Relaxed structures: I-42d ZnSnP2(100) on I4/mmm Sr2TiO4(001)

1 cell of ZnSnP2(100) on 4 of Sr2TiO4(001), with [010] along [1-10]; the film is strained by −2.5% and −2.7% in the plane and +2.7% along its normal. The learned potential PET-MAD placed the film on the substrate, for up to three pairs of terminations. DFT then relaxed up to 6 Å on each side of the interface, with the rest of the substrate held and the rest of the film rigid, and the same atoms of each slab alone.

The strained slab of I-42d ZnSnP2(100) alone (32 P, 16 Sn and 16 Zn atoms), relaxed in r2SCAN+rVV10:
64
Lattice="3.8813 3.8813 0 -7.7626 7.7626 0 0 0 38.4" pbc="T T F"
P -3.791 4.692 7.578
P -3.877 6.919 7.604
Sn -1.684 4.043 9.033
Sn -1.897 7.691 9.081
Zn -5.362 7.596 9.255
Zn 0.994 3.921 9.471
P 1.776 1.872 10.277
P 1.642 5.873 10.478
P -2.062 9.701 10.569
P -2.007 5.829 10.76
Sn -0.195 1.853 11.908
Zn -4.017 5.804 11.94
Sn -4.086 9.686 11.974
Zn -0.111 5.831 12.058
P -0.139 7.777 13.321
P -0.036 3.898 13.392
P -4.149 7.64 13.411
P 3.732 3.858 13.531
Sn -2.088 3.856 14.861
Zn 1.794 3.856 14.859
Zn -5.975 7.745 14.862
Sn -2.095 7.745 14.861
P 1.789 1.92 16.189
P 1.697 5.705 16.305
P -5.879 5.894 16.305
P -2.09 5.799 16.421
Zn -4.028 5.797 17.749
Sn -0.154 1.923 17.752
Zn -0.153 5.804 17.752
Sn -4.028 9.678 17.751
P -0.151 7.742 19.079
P -0.057 3.954 19.195
P -4.125 7.645 19.195
P 3.732 3.858 19.311
Sn -2.088 3.856 20.641
Zn 1.794 3.856 20.639
Zn -5.975 7.745 20.642
Sn -2.095 7.745 20.642
P 1.789 1.92 21.969
P 1.697 5.705 22.085
P -5.879 5.894 22.085
P -2.09 5.799 22.201
Sn -0.154 1.923 23.532
Zn -4.028 5.797 23.529
Zn -0.153 5.804 23.532
Sn -4.028 9.678 23.531
P -0.151 7.742 24.859
P -0.057 3.954 24.976
P -4.125 7.645 24.975
P 3.732 3.858 25.092
Zn 1.793 3.85 26.436
Sn -2.094 3.903 26.417
Zn -6 7.723 26.38
Sn -2.063 7.784 26.453
P 1.761 1.856 27.654
P 1.769 5.772 27.826
P -2.175 9.809 27.911
P -2.043 5.819 28.089
Zn -4.097 6.58 28.912
Zn -0.002 5.223 29.17
Sn -0.103 1.732 29.336
Sn -4.225 9.267 29.388
P 2.879 3.631 30.832
P 0.663 3.711 30.801
